Relaxed structures: P63/mcm Ta5N6(10-10) on Cmcm Ca3VN3(100)

1 cell of Ta5N6(10-10) on 1 of Ca3VN3(100), with [1-210] along [001]; the film is strained by −0.8% and −2.5% in the plane and +1.3% along its normal. The learned potential PET-MAD placed the film on the substrate, for up to three pairs of terminations. DFT then relaxed up to 6 Å on each side of the interface, with the rest of the substrate held and the rest of the film rigid, and the same atoms of each slab alone.

The interface (36 Ca, 72 N, 30 Ta and 12 V atoms), relaxed in r2SCAN+rVV10:
150
Lattice="5.0464 0 0 0 10.3174 0 0 0 51.84" pbc="T T F"
Ca 3.779 1.052 6.528
Ca 1.253 9.262 6.531
N 1.248 1.168 6.814
N 3.774 9.152 6.82
V 1.262 2.07 8.346
V 3.784 8.243 8.347
N 1.251 3.869 8.437
Ca 3.778 4.103 8.445
Ca 1.256 6.209 8.435
N 3.774 6.444 8.431
N 1.257 1.303 9.99
N 3.781 9.006 9.994
Ca 3.783 1.162 10.152
Ca 1.259 9.144 10.154
Ca 1.256 3.953 10.799
Ca 3.779 6.368 10.798
N 3.777 3.891 10.945
N 1.251 6.432 10.943
Ca 1.262 1.119 12.57
N 3.785 1.311 12.57
V 3.785 3.124 12.57
V 1.262 7.194 12.57
N 1.262 9.007 12.57
Ca 3.785 9.199 12.57
N 3.785 3.875 14.213
N 1.262 6.442 14.213
Ca 1.262 3.966 14.385
Ca 3.785 6.351 14.385
Ca 3.785 1.192 15.002
Ca 1.262 9.125 15.002
N 1.262 1.284 15.174
N 3.785 9.034 15.174
V 1.262 2.035 16.818
N 1.262 3.848 16.818
Ca 3.785 4.04 16.818
Ca 1.262 6.277 16.818
N 3.785 6.47 16.818
V 3.785 8.282 16.818
N 1.262 1.284 18.461
N 3.785 9.034 18.461
Ca 3.785 1.192 18.633
Ca 1.262 9.125 18.633
Ca 1.262 3.966 19.25
Ca 3.785 6.351 19.25
N 3.785 3.875 19.422
N 1.262 6.442 19.422
Ca 1.262 1.119 21.065
N 3.785 1.311 21.065
V 3.785 3.124 21.065
V 1.262 7.194 21.065
N 1.262 9.007 21.065
Ca 3.785 9.199 21.065
N 3.785 3.875 22.709
N 1.262 6.442 22.709
Ca 1.262 3.966 22.881
Ca 3.785 6.351 22.881
Ca 3.785 1.192 23.498
Ca 1.262 9.125 23.498
N 1.262 1.284 23.67
N 3.785 9.034 23.67
V 1.262 2.035 25.313
N 1.262 3.848 25.313
Ca 3.785 4.04 25.313
Ca 1.262 6.277 25.313
N 3.785 6.47 25.313
V 3.785 8.282 25.313
N 1.257 1.277 26.933
N 3.732 9.005 26.965
Ca 3.773 1.158 27.123
Ca 1.214 9.189 27.205
Ca 1.3 3.893 27.686
Ca 3.782 6.411 27.743
N 3.812 3.915 27.875
N 1.272 6.461 27.94
N 3.776 1.371 29.438
V 3.919 3.134 29.489
V 1.235 7.177 29.557
N 1.015 8.957 29.773
Ca 1.246 1.13 29.901
Ca 3.62 9.399 29.859
Ca 1.676 4.171 31.038
N 4.157 4.022 31.073
N 1.399 6.566 31.303
Ca 3.95 6.23 31.403
N 0.847 2.316 31.978
Ta 0.937 8.623 31.953
N 2.394 10.05 31.959
Ta 1.582 1.109 33.168
Ta 4.713 3.589 33.179
N 3.145 4.964 33.414
Ta 1.534 6.235 33.375
N 4.896 7.443 33.449
Ta 3.299 8.775 33.439
N 5.018 10.072 33.403
N 3.242 2.208 33.58
N 0.685 2.288 34.825
N 0.671 4.862 34.801
Ta 4.151 0.939 34.901
Ta 4.082 6.15 34.901
N 2.431 7.412 34.944
N 2.45 10.076 34.926
Ta 2.362 3.589 34.957
Ta 0.792 8.749 34.987
N 3.3 2.234 36.429
Ta 4.977 3.58 36.409
N 3.272 4.921 36.425
N 4.918 7.383 36.448
Ta 3.228 8.737 36.449
N 4.945 10.075 36.461
Ta 4.103 0.994 37.934
Ta 2.411 3.576 37.895
Ta 4.101 6.154 37.932
Ta 0.746 8.735 37.894
N 0.738 2.248 37.965
N 0.738 4.904 37.96
N 2.421 7.404 37.966
N 2.417 10.065 37.959
N 3.262 2.244 39.422
N 3.261 4.907 39.428
N 4.944 7.407 39.423
N 4.941 10.062 39.427
Ta 1.579 0.995 39.453
Ta 4.934 3.576 39.493
Ta 1.577 6.154 39.456
Ta 3.269 8.735 39.493
N 0.76 2.24 40.946
Ta 2.46 3.573 40.935
N 0.732 4.907 40.925
N 2.388 7.394 40.964
Ta 0.705 8.736 40.971
N 2.384 10.084 40.964
Ta 4.921 3.607 42.382
Ta 3.309 8.751 42.418
Ta 1.531 1.012 42.531
N 3.276 2.237 42.47
N 3.253 4.9 42.469
Ta 1.601 6.077 42.463
N 5.004 7.419 42.598
N 4.961 10.043 42.587
Ta 4.028 1.081 43.903
N 2.459 7.359 43.858
N 0.786 2.252 44.039
Ta 2.425 3.618 43.952
N 0.694 4.945 44.004
Ta 0.932 8.705 44.028
N 2.475 10.11 44.01
Ta 4.145 6.415 44.363
Ta 4.865 3.589 45.285
N 3.387 4.83 45.404
N 4.972 7.748 45.392

The strained slab of P63/mcm Ta5N6(10-10) alone (36 N and 30 Ta atoms), relaxed in r2SCAN+rVV10:
66
Lattice="5.0464 0 0 0 10.3174 0 0 0 26.88" pbc="T T F"
N 0.697 2.635 6.745
N 2.282 10.047 6.716
Ta 0.813 8.779 6.85
Ta 1.518 1.299 7.768
Ta 4.758 3.612 8.093
N 3.13 4.94 8.088
Ta 1.635 6.268 8.192
N 4.885 7.444 8.164
Ta 3.212 8.809 8.156
N 4.986 10.129 8.166
N 3.196 2.251 8.32
Ta 4.078 0.956 9.638
N 0.661 2.312 9.561
N 0.742 4.916 9.594
Ta 4.122 6.146 9.586
N 2.41 10.105 9.65
Ta 2.35 3.621 9.741
N 2.405 7.451 9.652
Ta 0.732 8.784 9.73
N 3.274 2.255 11.176
Ta 4.96 3.605 11.177
N 3.268 4.954 11.179
N 4.881 7.419 11.181
Ta 3.195 8.761 11.192
N 4.911 10.104 11.203
Ta 2.389 3.603 12.642
Ta 0.725 8.761 12.641
Ta 4.081 1.02 12.681
N 0.716 2.274 12.712
N 0.716 4.93 12.707
Ta 4.079 6.18 12.679
N 2.399 7.431 12.713
N 2.395 10.091 12.706
Ta 1.557 1.021 14.201
N 3.24 2.271 14.17
Ta 4.912 3.602 14.24
N 3.239 4.934 14.175
Ta 1.555 6.18 14.203
N 4.922 7.433 14.17
Ta 3.247 8.761 14.24
N 4.919 10.089 14.175
N 0.738 2.266 15.693
Ta 2.438 3.599 15.682
N 0.71 4.933 15.672
N 2.366 7.421 15.711
Ta 0.683 8.763 15.718
N 2.362 10.111 15.711
Ta 4.899 3.633 17.129
N 3.255 2.264 17.218
N 3.231 4.926 17.216
Ta 1.579 6.103 17.21
Ta 3.287 8.777 17.166
Ta 1.509 1.038 17.278
N 4.982 7.445 17.345
N 4.939 10.069 17.334
N 2.438 7.386 18.605
Ta 4.006 1.107 18.651
Ta 2.403 3.644 18.7
N 0.764 2.279 18.786
N 0.672 4.971 18.751
Ta 0.911 8.732 18.775
N 2.453 10.136 18.757
Ta 4.123 6.441 19.11
Ta 4.843 3.615 20.033
N 4.95 7.774 20.14
N 3.365 4.856 20.152

The interface (36 Ca, 72 N, 30 Ta and 12 V atoms), relaxed in r2SCAN+rVV10:
150
Lattice="5.0464 0 0 0 10.3174 0 0 0 51.84" pbc="T T F"
Ca 3.779 1.052 6.724
Ca 1.253 9.262 6.727
N 1.248 1.168 7.01
N 3.774 9.152 7.016
V 1.262 2.07 8.542
V 3.784 8.243 8.543
N 1.251 3.869 8.633
Ca 3.778 4.103 8.641
Ca 1.256 6.209 8.631
N 3.774 6.444 8.627
N 1.257 1.303 10.186
N 3.781 9.006 10.19
Ca 3.783 1.162 10.348
Ca 1.259 9.144 10.35
Ca 1.256 3.953 10.995
Ca 3.779 6.368 10.994
N 3.777 3.891 11.141
N 1.251 6.432 11.139
Ca 1.262 1.119 12.766
N 3.785 1.311 12.766
V 3.785 3.124 12.766
V 1.262 7.194 12.766
N 1.262 9.007 12.766
Ca 3.785 9.199 12.766
N 3.785 3.875 14.409
N 1.262 6.442 14.409
Ca 1.262 3.966 14.581
Ca 3.785 6.351 14.581
Ca 3.785 1.192 15.198
Ca 1.262 9.125 15.198
N 1.262 1.284 15.37
N 3.785 9.034 15.37
V 1.262 2.035 17.014
N 1.262 3.848 17.014
Ca 3.785 4.04 17.014
Ca 1.262 6.277 17.014
N 3.785 6.47 17.014
V 3.785 8.282 17.014
N 1.262 1.284 18.657
N 3.785 9.034 18.657
Ca 3.785 1.192 18.829
Ca 1.262 9.125 18.829
Ca 1.262 3.966 19.446
Ca 3.785 6.351 19.446
N 3.785 3.875 19.618
N 1.262 6.442 19.618
Ca 1.262 1.119 21.261
N 3.785 1.311 21.261
V 3.785 3.124 21.261
V 1.262 7.194 21.261
N 1.262 9.007 21.261
Ca 3.785 9.199 21.261
N 3.785 3.875 22.904
N 1.262 6.442 22.904
Ca 1.262 3.966 23.077
Ca 3.785 6.351 23.077
Ca 3.785 1.192 23.694
Ca 1.262 9.125 23.694
N 1.262 1.284 23.866
N 3.785 9.034 23.866
V 1.262 2.035 25.509
N 1.262 3.848 25.509
Ca 3.785 4.04 25.509
Ca 1.262 6.277 25.509
N 3.785 6.47 25.509
V 3.785 8.282 25.509
N 1.261 1.312 27.134
N 3.784 9.005 27.134
Ca 3.784 1.077 27.432
Ca 1.261 9.241 27.432
Ca 1.265 3.821 27.921
Ca 3.779 6.495 27.92
N 3.78 3.835 28.246
N 1.265 6.481 28.244
V 3.8 2.962 29.808
V 1.242 7.353 29.806
N 3.793 1.203 29.876
N 1.249 9.112 29.874
Ca 1.246 1.025 30.485
Ca 3.796 9.289 30.481
Ca 1.325 4.231 31.261
Ca 3.713 6.083 31.259
N 3.704 3.755 31.43
N 1.332 6.559 31.428
N 0.751 1.331 32.964
N 4.285 8.979 32.964
Ta 4.186 2.695 33.097
Ta 0.849 7.614 33.097
N 0.78 3.897 33.296
N 4.256 6.412 33.296
Ta 5.041 10.313 34.2
N 3.386 1.229 34.539
N 1.65 9.081 34.539
Ta 1.703 2.567 34.558
N 3.366 3.904 34.65
Ta 5.042 5.155 34.57
N 1.671 6.406 34.649
Ta 3.333 7.742 34.558
N 0.847 1.216 36.009
N 4.188 9.093 36.009
Ta 2.518 10.313 35.992
Ta 4.222 2.539 36.143
N 0.86 3.868 36.105
Ta 2.517 5.155 36.09
N 4.176 6.441 36.105
Ta 0.814 7.77 36.143
N 3.321 1.211 37.596
Ta 1.629 2.554 37.597
N 3.325 3.904 37.61
N 1.711 6.405 37.611
Ta 3.406 7.756 37.597
N 1.714 9.099 37.595
N 0.837 1.246 39.134
Ta 4.209 2.576 39.062
N 0.833 3.906 39.127
Ta 2.518 5.153 39.102
N 4.2 6.407 39.133
Ta 0.827 7.735 39.063
N 4.2 9.062 39.128
Ta 2.517 10.312 39.1
N 3.358 1.247 40.594
N 3.358 3.904 40.596
Ta 5.041 5.156 40.632
N 1.68 6.404 40.591
N 1.677 9.065 40.593
Ta 5.037 10.314 40.635
Ta 1.687 2.576 40.656
Ta 3.349 7.736 40.655
N 0.807 1.253 42.112
Ta 4.156 2.577 42.105
N 0.81 3.899 42.112
N 4.231 6.413 42.112
Ta 0.882 7.734 42.101
N 4.227 9.056 42.113
Ta 1.726 2.577 43.632
Ta 3.31 7.735 43.63
N 3.356 1.237 43.668
N 3.352 3.92 43.659
Ta 0 5.151 43.658
N 1.684 6.395 43.666
N 1.683 9.073 43.663
Ta 5.045 10.314 43.658
Ta 2.518 10.314 45.045
Ta 4.412 2.58 45.063
Ta 2.523 5.152 45.053
Ta 0.626 7.734 45.06
N 0.882 1.211 45.165
N 0.884 3.941 45.166
N 4.159 6.37 45.16
N 4.155 9.098 45.163

The strained slab of P63/mcm Ta5N6(10-10) alone (36 N and 30 Ta atoms), relaxed in r2SCAN+rVV10:
66
Lattice="5.0464 0 0 0 10.3174 0 0 0 25.6" pbc="T T F"
N 0.756 1.277 6.801
N 0.756 3.874 6.801
N 4.273 6.436 6.801
N 4.273 9.033 6.801
Ta 4.316 2.576 6.856
Ta 0.714 7.734 6.856
Ta 5.038 5.155 8.056
Ta 5.038 10.314 8.056
Ta 1.711 2.576 8.19
Ta 3.319 7.734 8.19
N 3.364 1.229 8.256
N 3.364 3.922 8.257
N 1.665 6.388 8.257
N 1.665 9.081 8.257
N 0.854 1.256 9.715
N 0.854 3.895 9.714
Ta 2.515 5.155 9.695
N 4.175 6.415 9.715
N 4.175 9.054 9.715
Ta 2.515 10.314 9.694
Ta 4.228 2.576 9.791
Ta 0.802 7.734 9.791
Ta 1.63 2.576 11.246
Ta 3.399 7.734 11.246
N 3.327 1.229 11.253
N 3.328 3.922 11.252
N 1.703 6.388 11.253
N 1.702 9.081 11.252
Ta 4.206 2.577 12.714
Ta 0.824 7.735 12.715
N 0.834 1.246 12.786
N 0.83 3.906 12.779
Ta 2.515 5.153 12.754
N 4.197 6.407 12.785
N 4.197 9.063 12.78
Ta 2.514 10.313 12.752
N 3.355 1.247 14.246
N 3.355 3.905 14.248
N 1.677 6.404 14.243
N 1.674 9.066 14.245
Ta 1.684 2.577 14.308
Ta 5.038 5.157 14.284
Ta 3.346 7.736 14.307
Ta 5.034 10.315 14.287
N 0.804 1.254 15.764
Ta 4.153 2.577 15.757
N 0.807 3.899 15.764
N 4.228 6.413 15.764
Ta 0.879 7.734 15.753
N 4.224 9.057 15.765
N 3.353 1.237 17.32
Ta 1.723 2.577 17.284
N 3.349 3.92 17.311
Ta 5.043 5.151 17.31
N 1.681 6.395 17.317
Ta 3.307 7.735 17.282
N 1.68 9.074 17.315
Ta 5.042 10.315 17.31
Ta 4.41 2.581 18.715
Ta 2.52 5.153 18.704
Ta 0.623 7.734 18.712
Ta 2.515 10.314 18.697
N 0.879 1.212 18.817
N 0.881 3.942 18.817
N 4.156 6.37 18.812
N 4.152 9.099 18.815

The interface (36 Ca, 72 N, 30 Ta and 12 V atoms), relaxed in r2SCAN+rVV10:
150
Lattice="5.0464 0 0 0 10.3174 0 0 0 51.84" pbc="T T F"
Ca 3.779 1.052 6.572
Ca 1.253 9.262 6.575
N 1.248 1.168 6.858
N 3.774 9.152 6.864
V 1.262 2.07 8.39
V 3.784 8.243 8.391
N 1.251 3.869 8.48
Ca 3.778 4.103 8.488
Ca 1.256 6.209 8.479
N 3.774 6.444 8.475
N 1.257 1.303 10.033
N 3.781 9.006 10.037
Ca 3.783 1.162 10.196
Ca 1.259 9.144 10.197
Ca 1.256 3.953 10.843
Ca 3.779 6.368 10.842
N 3.777 3.891 10.989
N 1.251 6.432 10.986
Ca 1.262 1.119 12.613
N 3.785 1.311 12.613
V 3.785 3.124 12.613
V 1.262 7.194 12.613
N 1.262 9.007 12.613
Ca 3.785 9.199 12.613
N 3.785 3.875 14.257
N 1.262 6.442 14.257
Ca 1.262 3.966 14.429
Ca 3.785 6.351 14.429
Ca 3.785 1.192 15.046
Ca 1.262 9.125 15.046
N 1.262 1.284 15.218
N 3.785 9.034 15.218
V 1.262 2.035 16.861
N 1.262 3.848 16.861
Ca 3.785 4.04 16.861
Ca 1.262 6.277 16.861
N 3.785 6.47 16.861
V 3.785 8.282 16.861
N 1.262 1.284 18.504
N 3.785 9.034 18.504
Ca 3.785 1.192 18.677
Ca 1.262 9.125 18.677
Ca 1.262 3.966 19.293
Ca 3.785 6.351 19.293
N 3.785 3.875 19.466
N 1.262 6.442 19.466
Ca 1.262 1.119 21.109
N 3.785 1.311 21.109
V 3.785 3.124 21.109
V 1.262 7.194 21.109
N 1.262 9.007 21.109
Ca 3.785 9.199 21.109
N 3.785 3.875 22.752
N 1.262 6.442 22.752
Ca 1.262 3.966 22.924
Ca 3.785 6.351 22.924
Ca 3.785 1.192 23.541
Ca 1.262 9.125 23.541
N 1.262 1.284 23.713
N 3.785 9.034 23.713
V 1.262 2.035 25.357
N 1.262 3.848 25.357
Ca 3.785 4.04 25.357
Ca 1.262 6.277 25.357
N 3.785 6.47 25.357
V 3.785 8.282 25.357
N 3.763 9.028 26.938
N 1.296 1.276 26.997
Ca 3.818 1.066 27.194
Ca 1.256 9.106 27.202
Ca 1.285 4.012 27.826
Ca 3.79 6.578 27.825
N 1.274 6.562 28.026
N 3.808 3.953 28.129
Ca 1.375 1.02 29.487
N 3.843 1.309 29.55
V 1.212 7.298 29.648
N 1.057 9.026 29.581
V 3.84 3.063 29.674
Ca 4.119 9.602 30.745
N 0.813 6.336 31.215
Ca 3.428 6.13 31.334
N 3.862 3.82 31.381
Ca 1.295 3.816 31.531
Ta 0.721 6.616 33.131
N 3.967 10.247 33.248
Ta 0.625 1.032 33.382
N 2.191 2.371 33.363
Ta 3.79 3.646 33.381
N 2.2 5.111 33.42
N 3.959 7.502 33.358
Ta 2.326 8.966 33.479
Ta 3.119 1.141 34.8
N 4.746 5.04 34.816
N 4.756 2.388 34.906
Ta 1.333 3.721 34.916
Ta 3.143 6.262 34.861
N 1.469 7.587 34.922
Ta 4.806 8.879 34.916
N 1.37 10.23 34.952
N 2.265 2.381 36.401
Ta 3.966 3.721 36.434
N 2.255 5.059 36.4
N 3.919 7.55 36.406
Ta 2.199 8.891 36.431
N 3.898 10.224 36.416
Ta 3.084 1.155 37.835
Ta 1.391 3.73 37.882
Ta 3.09 6.308 37.85
Ta 4.777 8.884 37.894
N 4.764 2.386 37.956
N 4.763 5.067 37.952
N 1.412 7.544 37.955
N 1.412 10.226 37.957
Ta 0.562 1.147 39.432
N 2.244 2.397 39.401
N 2.243 5.059 39.407
Ta 0.56 6.306 39.435
N 3.926 7.559 39.402
N 3.924 10.214 39.406
Ta 3.917 3.728 39.472
Ta 2.252 8.887 39.472
N 4.781 2.386 40.938
Ta 1.433 3.727 40.935
N 4.778 5.067 40.941
N 1.389 7.544 40.937
Ta 4.737 8.886 40.937
N 1.39 10.227 40.941
Ta 3.882 3.725 42.383
Ta 0.561 6.311 42.448
Ta 2.287 8.882 42.385
Ta 0.563 1.15 42.45
N 2.215 2.399 42.469
N 2.213 5.052 42.471
N 3.953 7.557 42.47
N 3.955 10.211 42.472
N 4.756 2.404 43.987
Ta 1.384 3.728 43.99
N 4.755 5.047 43.983
N 1.414 7.561 43.989
Ta 4.784 8.884 43.992
N 1.412 10.205 43.987
Ta 3.083 1.144 44.151
Ta 3.085 6.308 44.152
N 2.338 2.425 45.398
Ta 3.793 3.725 45.351
N 2.336 5.025 45.397
N 3.833 7.585 45.404
Ta 2.371 8.884 45.357
N 3.831 10.184 45.402

The strained slab of P63/mcm Ta5N6(10-10) alone (36 N and 30 Ta atoms), relaxed in r2SCAN+rVV10:
66
Lattice="5.0464 0 0 0 10.3174 0 0 0 25.6" pbc="T T F"
N 2.316 2.362 6.75
N 2.317 5.083 6.75
N 4.083 7.521 6.749
N 4.083 10.241 6.748
Ta 0.676 1.143 6.84
Ta 0.676 6.301 6.839
Ta 3.849 3.722 6.898
Ta 2.55 8.881 6.898
Ta 3.2 1.143 8.24
Ta 3.199 6.302 8.24
N 4.901 2.382 8.322
Ta 1.471 3.722 8.329
N 4.901 5.063 8.322
N 1.498 7.54 8.322
Ta 4.929 8.881 8.328
N 1.499 10.222 8.321
N 2.377 2.387 9.82
N 2.376 5.057 9.819
N 4.022 7.546 9.82
Ta 2.308 8.881 9.85
N 4.023 10.215 9.818
Ta 4.091 3.723 9.85
Ta 3.201 1.141 11.263
Ta 1.51 3.722 11.302
Ta 3.198 6.3 11.264
Ta 4.889 8.881 11.302
N 4.877 2.383 11.367
N 4.876 5.062 11.367
N 1.522 7.542 11.368
N 1.522 10.22 11.367
Ta 0.677 1.141 12.847
N 2.36 2.391 12.816
N 2.358 5.054 12.821
Ta 0.675 6.301 12.849
N 4.041 7.553 12.816
N 4.039 10.209 12.821
Ta 4.032 3.722 12.886
Ta 2.367 8.881 12.886
Ta 1.548 3.721 14.35
N 4.896 2.38 14.352
N 4.893 5.061 14.355
N 1.504 7.538 14.351
Ta 4.852 8.881 14.352
N 1.505 10.221 14.355
Ta 3.997 3.72 15.797
Ta 2.402 8.877 15.8
Ta 0.678 1.145 15.865
N 2.33 2.393 15.883
N 2.328 5.046 15.886
Ta 0.676 6.305 15.863
N 4.068 7.552 15.884
N 4.07 10.206 15.887
N 4.871 2.398 17.401
Ta 1.499 3.722 17.405
N 4.87 5.042 17.398
N 1.529 7.556 17.403
Ta 4.899 8.879 17.407
N 1.527 10.199 17.401
Ta 3.198 1.139 17.565
Ta 3.2 6.303 17.566
N 2.453 2.42 18.813
Ta 3.908 3.719 18.765
N 2.451 5.019 18.811
N 3.948 7.58 18.819
Ta 2.486 8.878 18.771
N 3.946 10.178 18.816
